Relaxed structures from a DFT study of these cases:
- dicarbonyl(methylcyclopentadienyl)(nitrosyl)molybdenum adsorbed on AlN(0001), with NH2 on three in four of the top Al atoms and NH3 on the rest
- the reaction Mo(MeCp)(CO)2(NO) → Mo(MeCp)(CO)(NO)* + CO (Mo(MeCp)(CO)2(NO) = dicarbonyl(methylcyclopentadienyl)(nitrosyl)molybdenum) on AlN(0001), with NH2 on three in four of the top Al atoms and NH3 on the rest
- the reaction N-H* + Mo(MeCp)(CO)2(NO) → N-Mo(CO)2(NO)* + MeCpH (Mo(MeCp)(CO)2(NO) = dicarbonyl(methylcyclopentadienyl)(nitrosyl)molybdenum) on AlN(0001), with NH2 on three in four of the top Al atoms and NH3 on the rest

They can include metastable forms and reference structures, such as a clean host or a free molecule. Learned potentials proposed many of the starting structures, and made any amorphous part.

A slab (Al48C7H43MoN61O2), relaxed in r2SCAN+rVV10 with the first 57 atoms held:
162
Lattice="10.7517 0 0 -5.3759 9.3113 0 0 0 32.5" pbc="T T F"
H 1.787 0.009 6
H -0.886 1.552 6
H 1.786 3.095 6
H 7.163 3.113 6
H 4.49 4.656 6
H 1.787 6.216 6
H 7.163 6.199 6
H -0.885 7.759 6
H 1.787 9.303 6
N 7.169 0.002 7.022
N 4.48 1.552 7.023
N 9.854 1.552 7.022
N 1.793 3.106 7.022
N 7.169 3.103 7.022
N -0.896 4.656 7.023
N 4.478 4.656 7.022
N -3.583 6.209 7.023
N 1.793 6.206 7.022
N -0.897 7.76 7.023
N 4.48 7.759 7.023
N -3.583 9.31 7.023
Al 3.621 0.063 7.587
Al 0.896 1.552 7.617
Al 6.199 1.552 7.587
Al 3.62 3.04 7.587
Al -1.755 3.167 7.587
Al 0.823 4.656 7.587
Al 6.272 4.656 7.617
Al -1.755 6.144 7.587
Al 3.62 6.271 7.587
Al 0.896 7.76 7.617
Al 6.199 7.759 7.587
Al 3.621 9.248 7.587
N 3.584 0 9.482
N 8.96 0 9.482
N 0.896 1.552 9.482
N 6.272 1.552 9.482
N -1.792 3.104 9.482
N 3.584 3.104 9.482
N 0.896 4.656 9.482
N 6.272 4.656 9.482
N -1.792 6.208 9.482
N 3.584 6.208 9.482
N -4.48 7.759 9.482
N 0.896 7.759 9.482
Al 1.792 0 10.07
Al 7.168 0 10.07
Al -0.896 1.552 10.07
Al 4.48 1.552 10.07
Al 1.792 3.104 10.07
Al 7.168 3.104 10.07
Al -0.896 4.656 10.07
Al 4.48 4.656 10.07
Al -3.584 6.208 10.07
Al 1.792 6.208 10.07
Al -0.896 7.759 10.07
Al 4.48 7.759 10.07
N 1.789 0.006 11.947
N 7.164 3.107 11.949
N 7.164 6.205 11.947
N -0.889 7.758 11.946
N 1.791 9.307 11.949
N -0.891 1.548 11.952
N 4.479 1.553 11.958
N 1.789 3.102 11.951
N -0.895 4.657 11.952
N 4.483 4.655 11.951
N 1.793 6.212 11.955
N 4.479 7.761 11.96
Al 8.954 0.004 12.572
Al 6.278 1.549 12.558
Al 0.898 1.553 12.585
Al 3.578 3.109 12.568
Al 8.96 3.1 12.552
Al 0.899 4.656 12.566
Al 6.27 4.657 12.58
Al -1.795 6.212 12.557
Al 3.587 6.203 12.569
Al -4.474 7.763 12.561
Al 0.896 7.761 12.582
Al -1.795 9.302 12.555
N 6.277 1.546 14.441
N -1.791 3.102 14.424
N 0.895 4.661 14.45
N -1.797 6.213 14.433
N -4.471 7.767 14.439
N -1.794 9.298 14.43
N 8.944 0.004 14.462
N 0.9 1.555 14.466
N 3.577 3.103 14.454
N 6.271 4.656 14.458
N 3.598 6.202 14.454
N 0.897 7.764 14.462
Al 4.48 1.541 14.959
Al -0.904 4.657 14.98
Al 4.488 7.764 14.991
Al 1.799 0.007 15.074
Al 7.148 0.005 15.097
Al -0.897 1.56 15.075
Al 1.782 3.111 15.096
Al 7.178 3.104 15.057
Al 4.487 4.643 15.092
Al 1.801 6.212 15.063
Al 7.166 6.208 15.068
Al -0.893 7.754 15.074
N 1.898 0.1 16.934
N -0.851 1.509 16.927
N 4.457 1.478 16.885
N 1.668 3.173 16.939
N 7.225 3.156 16.907
N 4.532 4.503 16.942
N -0.995 4.672 16.916
N 7.078 6.24 16.927
N 1.924 6.315 16.889
N -0.867 7.67 16.92
N 4.631 7.811 16.924
N 1.885 9.272 17.017
H 1.98 8.24 17.105
H 8.216 0.289 17.155
H 3.562 1.017 17.16
H -0.042 2.052 17.232
H 4.504 2.435 17.245
H 6.328 3.543 17.201
H -1.881 4.201 17.183
H -0.988 5.653 17.243
H 5.492 7.285 17.189
H 4.72 8.796 17.225
H 1.106 0.581 17.347
H 5.241 0.947 17.273
H -0.211 4.155 17.318
H 7.058 5.31 17.333
H 2.7 5.831 17.32
H 9.133 1.921 17.443
H 7.271 2.256 17.371
H 1.766 4.066 17.402
H 3.68 4.224 17.409
H -2.863 6.671 17.358
H 3.826 7.417 17.407
H -0.003 7.895 17.4
H -1.567 8.205 17.418
H -3.473 8.517 17.412
H 2.011 2.445 17.549
H 5.009 5.187 17.515
H 1.147 6.261 17.53
H 5.711 2.852 19.014
Mo 1.561 9.239 19.427
N 1.207 7.491 19.539
H 8.264 3.498 19.607
H 3.983 0.907 19.744
C 3.466 8.961 19.691
C 5.877 2.105 19.775
O 0.884 6.362 19.765
O 4.572 8.822 20.029
C 4.97 1.077 20.148
C 7.033 2.042 20.584
C 8.178 3.002 20.576
H 9.124 2.503 20.794
C 5.584 0.351 21.21
H 8.033 3.777 21.333
C 6.857 0.932 21.479
H -0.22 8.817 21.728
H 7.539 0.645 22.264

A slab (Al48C8H43MoN61O3), relaxed in r2SCAN+rVV10 with the first 57 atoms held:
164
Lattice="10.7517 0 0 -5.3759 9.3113 0 0 0 32.5" pbc="T T F"
H 1.787 0.009 6
H -0.886 1.552 6
H 1.786 3.095 6
H 7.163 3.113 6
H 4.49 4.656 6
H 1.787 6.216 6
H 7.163 6.199 6
H -0.885 7.759 6
H 1.787 9.303 6
N 7.169 0.002 7.022
N 4.48 1.552 7.023
N 9.854 1.552 7.022
N 1.793 3.106 7.022
N 7.169 3.103 7.022
N -0.896 4.656 7.023
N 4.478 4.656 7.022
N -3.583 6.209 7.023
N 1.793 6.206 7.022
N -0.897 7.76 7.023
N 4.48 7.759 7.023
N -3.583 9.31 7.023
Al 3.621 0.063 7.587
Al 0.896 1.552 7.617
Al 6.199 1.552 7.587
Al 3.62 3.04 7.587
Al -1.755 3.167 7.587
Al 0.823 4.656 7.587
Al 6.272 4.656 7.617
Al -1.755 6.144 7.587
Al 3.62 6.271 7.587
Al 0.896 7.76 7.617
Al 6.199 7.759 7.587
Al 3.621 9.248 7.587
N 3.584 0 9.482
N 8.96 0 9.482
N 0.896 1.552 9.482
N 6.272 1.552 9.482
N -1.792 3.104 9.482
N 3.584 3.104 9.482
N 0.896 4.656 9.482
N 6.272 4.656 9.482
N -1.792 6.208 9.482
N 3.584 6.208 9.482
N -4.48 7.759 9.482
N 0.896 7.759 9.482
Al 1.792 0 10.07
Al 7.168 0 10.07
Al -0.896 1.552 10.07
Al 4.48 1.552 10.07
Al 1.792 3.104 10.07
Al 7.168 3.104 10.07
Al -0.896 4.656 10.07
Al 4.48 4.656 10.07
Al -3.584 6.208 10.07
Al 1.792 6.208 10.07
Al -0.896 7.759 10.07
Al 4.48 7.759 10.07
N 1.791 0.006 11.948
N -0.889 1.552 11.947
N 7.165 3.11 11.948
N 7.164 6.203 11.948
N -0.891 7.757 11.948
N 1.789 9.306 11.947
N 4.478 1.553 11.956
N 1.79 3.103 11.954
N -0.894 4.656 11.958
N 4.483 4.653 11.954
N 1.792 6.21 11.953
N 4.48 7.757 11.956
Al 8.957 0.005 12.553
Al 0.898 1.553 12.584
Al 6.277 1.553 12.555
Al 3.58 3.107 12.572
Al 8.957 3.099 12.558
Al 0.901 4.657 12.573
Al 6.27 4.656 12.584
Al -1.797 6.211 12.56
Al 3.583 6.201 12.568
Al -4.472 7.761 12.556
Al 0.896 7.757 12.581
Al -1.792 9.305 12.559
N 8.958 0.006 14.429
N 6.278 1.553 14.43
N 8.956 3.096 14.435
N -1.803 6.21 14.439
N -4.47 7.766 14.434
N -1.788 9.3 14.437
N 0.899 1.553 14.465
N 3.577 3.1 14.461
N 0.897 4.663 14.463
N 6.268 4.658 14.465
N 3.589 6.203 14.455
N 0.896 7.755 14.461
Al 4.487 1.544 14.978
Al -0.908 4.653 14.979
Al 4.486 7.769 14.963
Al 1.801 0.006 15.069
Al 7.167 0.005 15.06
Al 9.854 1.549 15.072
Al 1.782 3.106 15.096
Al 7.169 3.102 15.075
Al 4.482 4.646 15.094
Al 1.8 6.217 15.089
Al 7.158 6.21 15.074
Al -0.893 7.749 15.073
N 1.877 0.072 16.931
N 4.526 1.442 16.911
N 9.883 1.488 16.936
N 1.654 3.134 16.942
N 7.197 3.164 16.933
N 4.5 4.528 16.935
N -1.007 4.671 16.91
N 1.914 6.314 16.941
N 7.053 6.251 16.939
N -0.873 7.64 16.936
N 4.538 7.83 16.899
N 1.72 9.302 16.919
H 5.367 0.898 17.184
H 3.662 0.969 17.226
H -0.078 2.064 17.233
H 6.31 3.568 17.237
H -1.897 4.213 17.19
H -0.986 5.657 17.224
H 5.387 7.324 17.211
H 1.827 8.323 17.194
H 4.565 8.829 17.177
H 1.087 0.581 17.31
H 4.596 2.371 17.326
H -0.234 4.147 17.322
H 7.017 5.316 17.332
H 3.692 7.388 17.265
H -0.045 8.078 17.327
H 7.857 0.467 17.388
H 9.092 1.934 17.386
H 7.224 2.273 17.414
H 1.766 4.013 17.425
H 3.708 4.13 17.417
H 2.612 5.715 17.363
H -2.879 6.656 17.377
H -1.635 8.145 17.376
H -3.567 8.474 17.375
H 2.024 2.392 17.521
H 4.97 5.183 17.543
H 1.083 6.314 17.519
H -0.073 0.282 19.224
H 2.739 8.333 19.185
O 5.459 2.669 19.671
O -0.835 3.389 19.745
H 5.856 8.152 20.082
N 6.403 2.216 20.201
C 9.115 2.708 20.216
C 2.854 8.577 20.23
C 5.394 9.135 20.209
H 0.691 0.435 20.812
C 4.058 8.997 20.862
H 0.802 8.221 21.035
Mo 7.822 1.47 21.051
C 1.826 8.512 21.214
C 3.763 9.203 22.237
C 2.383 8.9 22.457
C 7.639 2.739 22.551
H 9.85 0.201 22.988
H 1.869 8.937 23.405
O 7.524 3.447 23.451
